Relaxed structures from a DFT study of these cases:
- MoOCl4 adsorbed on a full inhibitor layer of butylphosphonic acid (bound by BuPO3H2 + OH* → PC4H10O3* + H2O; 3.4 per nm²) on amorphous SiO2 with 4.1 OH per nm²
- the reaction [C4H9O3P]H* + MoOCl4 → [C4H9O3P]MoOCl3* + HCl at a full inhibitor layer of butylphosphonic acid (bound by BuPO3H2 + OH* → PC4H10O3* + H2O; 3.4 per nm²) on amorphous SiO2 with 4.1 OH per nm²
- the reaction O-H* + MoOCl4 → O-MoOCl3* + HCl at a full inhibitor layer of butylphosphonic acid (bound by BuPO3H2 + OH* → PC4H10O3* + H2O; 3.4 per nm²) on amorphous SiO2 with 4.1 OH per nm²
- MoOCl4 adsorbed on a full inhibitor layer of butylphosphonic acid (bound by BuPO3H2 + OH* → PC4H10O3* + H2O; 3.4 per nm²), less one molecule per cell, on amorphous SiO2 with 4.1 OH per nm²
- the reaction [C4H9O3P]H* + MoOCl4 → [C4H9O3P]MoOCl3* + HCl at a full inhibitor layer of butylphosphonic acid (bound by BuPO3H2 + OH* → PC4H10O3* + H2O; 3.4 per nm²), less one molecule per cell, on amorphous SiO2 with 4.1 OH per nm²
- the reaction O-H* + MoOCl4 → O-MoOCl3* + HCl at a full inhibitor layer of butylphosphonic acid (bound by BuPO3H2 + OH* → PC4H10O3* + H2O; 3.4 per nm²), less one molecule per cell, on amorphous SiO2 with 4.1 OH per nm²

They can include metastable forms and reference structures, such as a clean host or a free molecule. Learned potentials proposed many of the starting structures, and made any amorphous part.

A slab (C16H48O68P4Si29), relaxed in r2SCAN+rVV10 with the first 34 atoms held:
165
Lattice="12.0481 0 0 -0.1842 12.0409 0 0 0 30" pbc="T T F"
H 6.495 8.504 6
H 1.397 2.37 6.221
H 5.891 4.253 6.189
H 11.44 11.547 6.236
O 0.269 11.591 6.618
O 0.771 2.226 6.933
O 8.161 3.645 7.092
H 10.633 4.226 7.212
Si 6.606 3.958 7.436
Si 6.571 8.685 7.449
Si 0.771 0.764 7.654
O 7.192 10.182 7.744
H 2.94 4.14 7.884
Si 9.444 3.98 8.027
O 5.941 2.668 8.148
O 7.549 7.546 8.092
O 5.076 8.57 8.086
O 2.237 0.405 8.21
O 6.488 5.182 8.481
O 9.145 0.083 8.704
O 11.695 0.874 8.784
O 9.067 5.368 8.81
O 3.884 10.753 8.875
O 9.703 2.679 8.951
Si 7.654 6.183 8.968
Si 7.948 10.878 9.001
Si 3.326 0.06 9.346
Si 10.2 1.178 9.301
Si 4.285 9.267 9.312
O 8.806 9.659 9.647
O 2.968 8.441 9.835
O 6.863 11.426 10.101
O 5.329 9.28 10.562
O 2.308 11.819 10.685
Si 3.005 4.303 9.334
O 3.004 5.897 9.484
O 4.47 1.164 9.661
Si 5.358 2.518 9.663
O 4.372 3.745 9.986
O 1.79 3.62 10.165
O 7.315 6.461 10.52
Si 2.862 7.032 10.592
O 6.527 2.637 10.792
O 10.327 1.088 10.904
Si 9.216 9.468 11.203
O 1.422 6.829 11.318
O 10.717 9.985 11.416
O 11.722 3.269 11.558
O 4.145 7.04 11.598
Si 1.288 3.327 11.68
O 9.028 7.958 11.737
Si 7.115 11.466 11.714
O 9.038 3.169 11.755
Si 10.444 2.356 11.918
Si 4.984 8.411 11.931
Si 7.594 2.454 11.996
Si 7.677 7.084 11.959
Si 2.003 0.312 12.126
O 7.891 0.869 12.088
O 8.225 10.377 12.081
O 1.974 1.945 12.213
O 0.304 11.863 12.311
O 6.436 7.991 12.506
O 1.654 4.596 12.663
Si 11.436 10.612 12.713
O 5.891 11.2 12.742
Si 1.143 6.141 12.759
O 3.961 9.252 12.862
O 7.977 5.921 13.031
O 0.332 9.396 13.221
O 11.655 6.205 13.311
O 2.725 11.626 13.257
O 10.721 1.805 13.404
O 7.114 2.852 13.493
O 1.902 7.162 13.801
O 10.337 11.206 13.765
Si 3.356 10.296 13.946
Si 1.13 8.527 14.324
Si 10.26 0.642 14.411
Si 5.935 11.33 14.387
Si 8.468 5.727 14.553
H 4.106 6.348 14.692
O 4.994 6.724 14.734
O 6.167 0.84 14.778
O 8.753 1.027 14.847
Si 7.374 1.908 14.805
O 9.12 4.274 14.758
Si 11.211 6.629 14.828
O 9.619 6.845 14.914
O 2.266 9.52 14.889
O 4.538 10.736 14.931
O 7.173 10.481 14.994
O -0.035 7.97 15.315
O 7.234 6.01 15.574
O 11.211 0.601 15.721
H 9.456 4.085 15.667
O 11.718 5.446 15.828
H 7.55 10.86 15.796
P 5.78 6.345 16.067
O 7.246 2.769 16.174
H 6.402 8.603 16.282
O 0.889 2.21 16.602
O 5.134 5.257 16.824
H 3.907 8.415 16.795
H 1.096 11.29 16.944
P 11.962 1.149 16.987
C 5.979 7.865 16.973
H 5.001 3.654 17.198
O 10.215 4.007 17.22
P 11.388 4.948 17.294
H 0.86 3.428 17.352
O 5.087 2.701 17.463
H 5.031 10.484 17.465
P 6.587 2.246 17.552
C 4.666 8.362 17.581
H 6.728 7.674 17.748
C 0.448 11.728 17.711
O 6.741 0.798 17.765
H 10.526 2.541 17.767
O 0.638 4.331 17.845
H 10.187 6.897 17.823
H 11.67 11.03 17.876
H 3.33 0.154 18.041
O 10.865 1.62 17.998
H 11.9 7.068 18.206
C 4.792 9.74 18.229
C 11.043 6.391 18.284
H 4.315 7.628 18.314
H 2.56 1.67 18.406
H 7.349 4.325 18.383
H 3.808 10.016 18.623
C 2.739 0.67 18.804
H 8.435 3.01 18.814
C 7.383 3.3 18.766
H 6.835 9.652 18.968
C 1.235 11.975 19.005
C 5.823 9.823 19.343
H 1.437 10.998 19.458
H 0.789 0.475 19.719
C 10.739 6.046 19.743
H 9.907 5.335 19.782
H 5.821 10.818 19.789
H 4.505 1.234 19.914
C 3.537 0.765 20.094
C 6.726 3.212 20.142
H 5.673 3.5 20.061
H 9.52 7.777 20.118
H 5.626 9.088 20.129
H 11.604 5.541 20.184
H 6.74 2.173 20.489
H 11.216 8.001 20.497
H 3.534 11.817 20.523
C 10.392 7.283 20.563
H 3.007 1.357 20.844
H 7.432 5.131 20.8
C 7.416 4.099 21.17
H 8.464 3.792 21.268
C 10.11 6.952 22.021
H 9.27 6.259 22.108
C 6.733 4.051 22.53
H 5.693 4.374 22.452
H 10.977 6.48 22.49
H 9.867 7.847 22.594
H 6.731 3.034 22.93
H 7.231 4.695 23.256

A slab (C16H48O68P4Si29), relaxed in r2SCAN+rVV10 with the first 34 atoms held:
165
Lattice="12.0481 0 0 -0.1842 12.0409 0 0 0 30" pbc="T T F"
H 6.495 8.504 6
H 1.397 2.37 6.221
H 5.891 4.253 6.189
H 11.44 11.547 6.236
O 0.269 11.591 6.618
O 0.771 2.226 6.933
O 8.161 3.645 7.092
H 10.633 4.226 7.212
Si 6.606 3.958 7.436
Si 6.571 8.685 7.449
Si 0.771 0.764 7.654
O 7.192 10.182 7.744
H 2.94 4.14 7.884
Si 9.444 3.98 8.027
O 5.941 2.668 8.148
O 7.549 7.546 8.092
O 5.076 8.57 8.086
O 2.237 0.405 8.21
O 6.488 5.182 8.481
O 9.145 0.083 8.704
O 11.695 0.874 8.784
O 9.067 5.368 8.81
O 3.884 10.753 8.875
O 9.703 2.679 8.951
Si 7.654 6.183 8.968
Si 7.948 10.878 9.001
Si 3.326 0.06 9.346
Si 10.2 1.178 9.301
Si 4.285 9.267 9.312
O 8.806 9.659 9.647
O 2.968 8.441 9.835
O 6.863 11.426 10.101
O 5.329 9.28 10.562
O 2.308 11.819 10.685
Si 3.009 4.296 9.33
O 3.012 5.891 9.467
O 4.47 1.164 9.66
Si 5.36 2.516 9.662
O 4.376 3.744 9.989
O 1.797 3.6 10.154
O 7.319 6.46 10.519
Si 2.861 7.024 10.575
O 6.532 2.635 10.785
O 10.345 1.104 10.902
Si 9.19 9.48 11.217
O 1.416 6.806 11.284
O 10.671 10.026 11.481
O 11.728 3.286 11.558
O 4.143 7.029 11.582
Si 1.296 3.315 11.671
O 9.022 7.969 11.743
Si 7.093 11.492 11.708
O 9.034 3.174 11.784
Si 10.451 2.369 11.923
Si 4.987 8.394 11.924
O 7.943 0.869 12.036
Si 7.594 2.443 11.993
Si 7.682 7.076 11.961
Si 2.007 0.292 12.135
O 8.171 10.366 12.109
O 1.964 1.927 12.215
O 0.317 11.827 12.344
O 6.437 7.979 12.502
O 1.699 4.582 12.641
Si 1.158 6.121 12.732
O 5.852 11.321 12.73
Si 11.43 10.604 12.78
O 3.988 9.244 12.869
O 8.004 5.921 13.026
O 11.679 6.157 13.293
O 0.271 9.353 13.288
O 2.736 11.605 13.261
O 10.761 1.803 13.394
O 7.041 2.778 13.482
O 1.922 7.154 13.75
O 10.385 11.221 13.885
Si 3.362 10.272 13.955
H 4.282 5.743 14.299
Si 1.133 8.474 14.34
Si 10.275 0.698 14.448
O 5.081 6.264 14.445
Si 5.935 11.302 14.389
Si 8.515 5.644 14.531
H 7.948 10.311 14.458
O 9.144 4.175 14.633
O 8.722 0.975 14.743
Si 7.369 1.873 14.808
Si 11.278 6.493 14.849
O 6.191 0.777 14.917
O 2.267 9.486 14.881
O 7.101 10.318 14.913
O 4.541 10.713 14.945
O 9.686 6.718 14.955
O 0.024 7.841 15.351
H 9.481 3.99 15.563
O 7.279 5.923 15.566
O 11.139 0.908 15.805
O 11.842 5.264 15.756
P 5.736 5.99 15.872
O 7.359 2.791 16.143
H 5.88 8.332 16.188
H 3.434 7.597 16.441
O 5.167 4.798 16.531
H 11.404 10.253 16.483
C 5.553 7.493 16.812
H 0.82 11.186 16.8
O 10.029 4.047 17.044
P 11.403 4.609 17.147
H 5.064 3.218 17.243
C -0.152 10.899 17.217
P 11.092 0.349 17.302
C 4.111 7.677 17.297
H 4.077 9.828 17.289
O 0.471 3.591 17.46
O 5.396 2.379 17.646
P 6.965 2.418 17.644
O 9.476 11.869 17.572
H 6.25 7.428 17.653
H 8.861 0.435 17.787
H 0.116 2.662 17.763
H 7.6 4.679 17.959
H 10.934 6.789 17.952
H 3.859 6.853 17.973
C 3.877 9.015 17.993
O 7.541 1.12 18.071
O 11.612 1.395 18.218
H 2.813 9.081 18.244
C 11.542 5.954 18.32
H 0.538 6.286 18.303
H 0.452 9.168 18.316
C 0.035 10.157 18.544
C 7.489 3.824 18.627
H 8.49 3.584 18.99
H 5.776 9.258 19.028
H 11.106 9.975 19.004
H 1.893 11.121 19.027
C 4.709 9.209 19.253
H 5.551 4.406 19.369
C 0.951 10.875 19.53
H 10.052 5.308 19.73
C 11.115 5.569 19.735
C 6.534 4.151 19.775
H 4.448 10.143 19.753
H 0.503 11.83 19.815
H 7.232 6.174 19.97
H 4.552 8.391 19.962
H 11.655 4.672 20.054
H 6.387 3.27 20.409
H 10.867 7.608 20.368
H 1.729 9.097 20.5
C 7.049 5.309 20.62
C 11.364 6.7 20.727
H 0.387 6.927 20.743
C 1.233 10.034 20.766
H 8.021 5.039 21.047
H 5.112 5.976 21.325
H 0.308 9.78 21.29
H 1.879 10.563 21.468
C 6.086 5.696 21.733
H 9.806 6.205 22.15
C 10.885 6.37 22.133
H 6.46 6.541 22.313
H 5.928 4.862 22.42
H 11.364 5.463 22.508
H 11.11 7.178 22.829

A slab (C16H48O68P4Si29), relaxed in r2SCAN+rVV10 with the first 34 atoms held:
165
Lattice="12.0481 0 0 -0.1842 12.0409 0 0 0 30" pbc="T T F"
H 6.495 8.504 6
H 1.397 2.37 6.221
H 5.891 4.253 6.189
H 11.44 11.547 6.236
O 0.269 11.591 6.618
O 0.771 2.226 6.933
O 8.161 3.645 7.092
H 10.633 4.226 7.212
Si 6.606 3.958 7.436
Si 6.571 8.685 7.449
Si 0.771 0.764 7.654
O 7.192 10.182 7.744
H 2.94 4.14 7.884
Si 9.444 3.98 8.027
O 5.941 2.668 8.148
O 7.549 7.546 8.092
O 5.076 8.57 8.086
O 2.237 0.405 8.21
O 6.488 5.182 8.481
O 9.145 0.083 8.704
O 11.695 0.874 8.784
O 9.067 5.368 8.81
O 3.884 10.753 8.875
O 9.703 2.679 8.951
Si 7.654 6.183 8.968
Si 7.948 10.878 9.001
Si 3.326 0.06 9.346
Si 10.2 1.178 9.301
Si 4.285 9.267 9.312
O 8.806 9.659 9.647
O 2.968 8.441 9.835
O 6.863 11.426 10.101
O 5.329 9.28 10.562
O 2.308 11.819 10.685
Si 3.002 4.298 9.33
O 2.991 5.893 9.465
O 4.468 1.167 9.661
Si 5.354 2.522 9.66
O 4.374 3.752 9.988
O 1.798 3.588 10.152
O 7.32 6.46 10.519
Si 2.855 7.025 10.578
O 6.523 2.649 10.79
O 10.338 1.1 10.903
Si 9.192 9.486 11.217
O 1.42 6.806 11.305
O 11.728 3.282 11.548
O 10.673 10.03 11.48
O 4.149 7.028 11.565
Si 1.297 3.311 11.671
O 9.022 7.976 11.737
Si 7.088 11.486 11.71
O 9.034 3.168 11.78
Si 10.454 2.367 11.919
Si 4.992 8.384 11.92
O 7.925 0.871 12.04
Si 7.594 2.444 11.986
Si 7.696 7.067 11.962
Si 2.009 0.289 12.136
O 8.173 10.371 12.107
O 1.966 1.923 12.216
O 0.319 11.826 12.344
O 6.433 7.945 12.517
O 1.699 4.573 12.641
O 5.851 11.308 12.735
Si 1.173 6.113 12.755
Si 11.436 10.601 12.78
O 4.004 9.228 12.885
O 8.08 5.908 13
O 11.692 6.14 13.325
O 0.279 9.351 13.283
O 2.74 11.594 13.256
O 10.774 1.799 13.387
O 7.032 2.792 13.479
H 5.37 4.529 13.601
O 1.923 7.159 13.768
O 5.295 5.45 13.887
O 10.399 11.217 13.893
Si 3.364 10.265 13.959
Si 1.129 8.475 14.347
Si 10.293 0.696 14.444
Si 5.933 11.299 14.396
Si 8.549 5.593 14.514
O 9.193 4.126 14.583
H 7.987 10.405 14.633
O 8.73 0.958 14.716
Si 7.386 1.865 14.797
O 6.197 0.783 14.899
Si 11.294 6.485 14.879
O 2.268 9.485 14.885
O 7.081 10.306 14.936
O 9.695 6.662 15.005
O 4.537 10.719 14.952
H 5.492 8.023 15.303
P 5.661 5.638 15.421
O 0.011 7.856 15.357
H 9.547 3.935 15.508
O 7.241 5.802 15.487
H 3.944 7.195 15.536
O 11.145 0.924 15.802
O 11.904 5.288 15.803
C 4.989 7.228 15.86
O 7.401 2.765 16.142
O 5.152 4.545 16.27
H 0.434 10.897 16.262
O 10.09 3.962 16.968
H 5.101 3.124 17.149
P 11.445 4.555 17.141
H 2.739 11.567 17.118
P 11.118 0.337 17.291
H 11.383 10.058 17.349
C -0.027 10.939 17.253
O 0.522 3.54 17.436
C 5.077 7.438 17.38
H 4.185 9.406 17.529
O 9.518 11.791 17.524
O 5.427 2.315 17.623
P 6.996 2.341 17.629
H 6.079 7.791 17.643
H 3.04 8.078 17.562
H 8.891 0.344 17.728
H 1.975 0.87 17.731
H 0.14 2.629 17.764
H 4.939 6.473 17.877
C 4.025 8.398 17.924
O 7.563 1.022 18.003
C 2.203 11.934 18.001
H 10.854 6.651 18.075
O 11.555 1.402 18.232
H 7.038 4.602 18.171
C 1.065 10.972 18.328
C 11.494 5.824 18.403
H 1.468 9.96 18.44
H 8.586 3.829 18.476
H 0.472 6.205 18.45
C 7.511 3.726 18.625
H 4.164 0.742 18.904
C 3.354 0.063 19.164
H 0.623 11.242 19.292
C 4.033 8.406 19.448
H 3.614 11.149 19.453
H 10.009 4.941 19.687
C 11.039 5.301 19.766
H 3.908 7.392 19.838
H 4.978 8.795 19.834
H 3.23 9.02 19.856
H 2.835 0.466 20.037
H 11.648 4.436 20.049
C 7.148 3.605 20.109
H 6.089 3.346 20.221
H 7.877 1.608 20.455
H 7.265 4.597 20.561
H 10.53 7.236 20.552
H 9.066 2.859 20.73
C 8.009 2.607 20.877
C 11.115 6.361 20.858
H 0.102 6.704 20.96
H 9.561 5.517 22.11
C 10.602 5.839 22.193
C 7.68 2.595 22.363
H 6.638 2.31 22.53
H 11.186 4.978 22.527
H 7.826 3.583 22.808
H 8.31 1.889 22.906
H 10.656 6.602 22.97

A slab (C16Cl4H48MoO69P4Si29), relaxed in r2SCAN+rVV10 with the first 34 atoms held:
171
Lattice="12.0481 0 0 -0.1842 12.0409 0 0 0 30" pbc="T T F"
H 6.495 8.504 6
H 1.397 2.37 6.221
H 5.891 4.253 6.189
H 11.44 11.547 6.236
O 0.269 11.591 6.618
O 0.771 2.226 6.933
O 8.161 3.645 7.092
H 10.633 4.226 7.212
Si 6.606 3.958 7.436
Si 6.571 8.685 7.449
Si 0.771 0.764 7.654
O 7.192 10.182 7.744
H 2.94 4.14 7.884
Si 9.444 3.98 8.027
O 5.941 2.668 8.148
O 7.549 7.546 8.092
O 5.076 8.57 8.086
O 2.237 0.405 8.21
O 6.488 5.182 8.481
O 9.145 0.083 8.704
O 11.695 0.874 8.784
O 9.067 5.368 8.81
O 3.884 10.753 8.875
O 9.703 2.679 8.951
Si 7.654 6.183 8.968
Si 7.948 10.878 9.001
Si 3.326 0.06 9.346
Si 10.2 1.178 9.301
Si 4.285 9.267 9.312
O 8.806 9.659 9.647
O 2.968 8.441 9.835
O 6.863 11.426 10.101
O 5.329 9.28 10.562
O 2.308 11.819 10.685
Si 2.996 4.313 9.335
O 3.026 5.908 9.504
O 4.475 1.162 9.663
Si 5.355 2.524 9.665
O 4.356 3.74 9.983
O 1.769 3.659 10.167
O 7.279 6.51 10.494
Si 2.835 7.04 10.606
O 6.515 2.679 10.8
O 10.335 1.085 10.9
Si 9.222 9.485 11.199
O 1.392 6.832 11.313
O 10.725 10.002 11.368
O 11.719 3.255 11.572
O 4.112 7.059 11.646
O 9.053 3.174 11.742
Si 1.278 3.35 11.684
O 9.024 7.981 11.732
Si 7.134 11.487 11.721
Si 10.445 2.34 11.934
Si 7.695 7.076 11.936
Si 4.991 8.426 11.937
O 7.925 0.891 11.984
Si 7.609 2.467 11.976
Si 1.999 0.351 12.106
O 8.233 10.385 12.096
O 2.003 1.979 12.197
O 0.291 11.926 12.239
O 6.418 7.928 12.538
Si 11.502 10.62 12.634
O 1.609 4.621 12.672
Si 1.066 6.154 12.76
O 5.972 11.272 12.846
O 8.088 5.857 12.888
O 4.022 9.293 12.897
O 0.475 9.434 13.042
H 4.847 5.705 13.089
O 2.694 11.645 13.244
O 11.572 6.237 13.286
O 10.723 1.752 13.407
O 7.169 2.773 13.508
O 5.325 4.974 13.509
O 1.829 7.171 13.796
O 10.464 11.132 13.774
Si 3.321 10.325 13.944
Si 1.089 8.563 14.258
Si 10.284 0.557 14.392
Si 8.512 5.543 14.412
O 9.384 4.204 14.497
Si 5.896 11.386 14.486
O 8.704 0.753 14.633
Si 7.49 1.832 14.8
Si 11.118 6.696 14.806
O 9.502 6.764 14.933
O 2.241 9.521 14.864
O 4.46 10.835 14.947
O 6.207 0.861 14.983
P 5.572 5.069 15.078
H 3.58 6.245 15.137
O 11.849 8.127 15.146
O 7.096 5.523 15.247
H 4.927 7.367 15.308
O 6.977 10.423 15.265
H 9.764 3.987 15.403
C 4.531 6.407 15.657
O 11.052 0.635 15.8
O 5.297 3.79 15.756
O 11.794 5.678 15.866
O 7.799 2.714 16.113
O 7.002 7.989 16.422
H 1.382 11.367 16.44
O 0.913 2.083 16.585
Cl 9.586 9.869 16.592
O 10.385 3.864 16.867
H 2.24 7.082 16.949
Mo 7.377 9.537 16.869
P -0.008 0.982 16.978
H 5.525 2.566 17.129
H 0.911 3.323 17.21
P 11.458 4.849 17.187
C 4.264 6.411 17.164
H 3.392 8.385 17.209
C 0.747 11.542 17.313
H 0.049 10.705 17.396
H 3.991 5.397 17.474
C 3.13 7.368 17.524
O 0.766 4.276 17.641
H 3.613 0.288 17.681
P 7.572 2.462 17.666
H 7.283 4.792 17.658
H 5.172 6.681 17.714
O 6.057 2.022 17.755
Cl 5.575 10.549 17.812
H 10.152 1.378 18.131
O 11.142 1.232 18.219
O 8.49 1.43 18.2
H 9.993 6.405 18.194
H 2.621 1.569 18.332
C 7.669 4.093 18.404
H 11.675 6.873 18.442
C 2.969 0.552 18.529
H 8.729 4.311 18.534
C 10.987 6.021 18.454
C 1.601 11.632 18.588
H 1.979 10.625 18.799
C 2.802 7.347 19.009
Cl 7.893 8.946 19.105
H 1.978 8.023 19.247
H 2.511 6.341 19.325
H 0.957 11.896 19.431
H 5.833 4.068 19.548
H 3.665 7.651 19.607
C 6.903 4.228 19.723
H 9.964 9.502 19.667
C 3.766 0.523 19.826
H 4.653 1.153 19.758
H 10.54 4.345 19.764
C 10.977 5.348 19.835
Cl 11.196 9.744 19.988
H 7.007 5.266 20.059
H 3.911 11.549 20.067
H -0.036 5.197 20.154
H 7.172 2.253 20.542
H 9.173 6.25 20.574
H 3.157 0.875 20.662
C 7.39 3.29 20.82
H 8.481 3.356 20.889
C 10.222 6.16 20.88
H 10.621 7.177 20.902
H 5.677 3.551 22.126
C 6.767 3.611 22.17
H 9.895 4.534 22.286
C 10.309 5.545 22.27
H 7.03 4.623 22.489
H 11.348 5.481 22.602
H 7.106 2.919 22.942
H 9.762 6.14 23.002

A slab (C16Cl3H47MoO69P4Si29), relaxed in r2SCAN+rVV10 with the first 34 atoms held:
169
Lattice="12.0481 0 0 -0.1842 12.0409 0 0 0 30" pbc="T T F"
H 6.495 8.504 6
H 1.397 2.37 6.221
H 5.891 4.253 6.189
H 11.44 11.547 6.236
O 0.269 11.591 6.618
O 0.771 2.226 6.933
O 8.161 3.645 7.092
H 10.633 4.226 7.212
Si 6.606 3.958 7.436
Si 6.571 8.685 7.449
Si 0.771 0.764 7.654
O 7.192 10.182 7.744
H 2.94 4.14 7.884
Si 9.444 3.98 8.027
O 5.941 2.668 8.148
O 7.549 7.546 8.092
O 5.076 8.57 8.086
O 2.237 0.405 8.21
O 6.488 5.182 8.481
O 9.145 0.083 8.704
O 11.695 0.874 8.784
O 9.067 5.368 8.81
O 3.884 10.753 8.875
O 9.703 2.679 8.951
Si 7.654 6.183 8.968
Si 7.948 10.878 9.001
Si 3.326 0.06 9.346
Si 10.2 1.178 9.301
Si 4.285 9.267 9.312
O 8.806 9.659 9.647
O 2.968 8.441 9.835
O 6.863 11.426 10.101
O 5.329 9.28 10.562
O 2.308 11.819 10.685
Si 3.01 4.306 9.329
O 3.048 5.901 9.49
O 4.473 1.16 9.659
Si 5.358 2.516 9.665
O 4.367 3.738 9.987
O 1.781 3.638 10.144
O 7.27 6.501 10.493
Si 2.841 7.033 10.587
O 6.511 2.642 10.805
O 10.325 1.092 10.898
Si 9.192 9.482 11.212
O 1.384 6.818 11.261
O 11.704 3.278 11.515
O 10.67 10.032 11.452
O 4.108 7.058 11.639
O 9.023 3.179 11.732
Si 1.265 3.337 11.653
O 9.015 7.97 11.724
Si 7.108 11.484 11.728
Si 10.43 2.369 11.902
Si 7.691 7.06 11.936
Si 4.991 8.425 11.938
O 7.93 0.873 12.023
Si 7.595 2.448 11.994
Si 1.972 0.331 12.103
O 8.177 10.354 12.108
O 1.964 1.962 12.19
O 0.267 11.904 12.235
O 6.413 7.913 12.536
O 1.614 4.608 12.635
Si 1.064 6.14 12.705
Si 11.449 10.649 12.718
O 5.93 11.285 12.839
O 8.11 5.839 12.876
O 4.016 9.282 12.902
H 4.802 5.779 12.97
O 11.567 6.213 13.216
O 0.365 9.43 13.165
O 2.644 11.606 13.245
O 10.727 1.818 13.375
O 5.347 5.093 13.388
O 7.129 2.769 13.513
O 1.825 7.16 13.735
O 10.474 11.238 13.879
Si 3.298 10.302 13.952
Si 1.074 8.513 14.287
Si 10.311 0.694 14.442
Si 8.485 5.497 14.405
O 9.266 4.104 14.524
Si 5.867 11.379 14.487
O 8.741 0.872 14.738
Si 7.454 1.87 14.84
Si 11.155 6.562 14.771
O 9.547 6.64 14.942
O 2.242 9.464 14.875
O 4.419 10.853 14.946
O 6.208 0.849 14.987
P 5.53 5.126 14.963
H 3.552 6.354 15.044
O 7.047 5.58 15.208
O 11.904 7.959 15.214
O 6.928 10.4 15.25
H 9.652 3.925 15.439
H 4.92 7.402 15.423
O 5.225 3.813 15.562
C 4.482 6.419 15.617
O 11.844 5.414 15.693
O 11.205 1.005 15.757
O 7.651 2.745 16.183
Cl 9.436 9.425 16.248
H 1.094 11.467 16.417
H 11.723 10.43 16.489
O 10.26 3.861 16.893
O 6.662 8.129 16.855
H 5.316 2.846 16.993
H 2.22 7.095 16.975
Mo 7.295 9.659 16.956
P 11.46 4.723 17.08
C 4.169 6.208 17.101
C 0.268 11.146 17.061
H 3.817 5.182 17.239
P 11.495 0.57 17.261
O 0.697 3.993 17.515
H 3.462 8.202 17.546
C 3.105 7.167 17.622
O 5.729 2.322 17.726
P 7.283 2.574 17.718
H 0.514 2.978 17.704
H 7.189 4.913 17.656
H 5.081 6.315 17.698
Cl 5.611 10.946 17.797
O 10.143 0.113 17.871
H 10.262 6.592 17.874
O 0.157 1.645 17.994
H 9.388 0.767 18.078
H -0.051 6.808 18.093
H 1.217 9.514 18.056
C 11.179 6.089 18.206
H 2.686 11.567 18.177
C 0.832 10.503 18.332
O 8.036 1.471 18.359
C 7.555 4.204 18.405
H 8.636 4.334 18.464
C 1.96 11.315 18.962
H 2.338 5.811 19.119
C 2.719 6.834 19.057
Cl 8.124 9.625 19.102
H 0.029 10.33 19.057
H 1.749 0.225 19.325
H 1.951 7.508 19.441
H 5.795 4.336 19.653
H 10.361 4.798 19.74
C 11.052 5.645 19.664
H 3.585 6.909 19.72
H 3.121 9.646 19.72
C 6.879 4.452 19.756
H -0.027 5.277 20.012
H 7.053 5.501 20.025
C 2.664 10.569 20.086
H 9.591 7.122 20.208
H 11.245 7.628 20.475
H 3.456 11.175 20.53
C 10.566 6.773 20.566
H 7.142 2.515 20.664
C 7.383 3.558 20.884
H 8.477 3.608 20.921
H 1.963 10.303 20.882
C 10.459 6.342 22.022
H 9.773 5.498 22.129
H 5.707 3.886 22.217
C 6.797 3.958 22.23
H 11.43 6.03 22.412
H 7.056 4.99 22.481
H 10.091 7.153 22.653
H 7.163 3.317 23.032
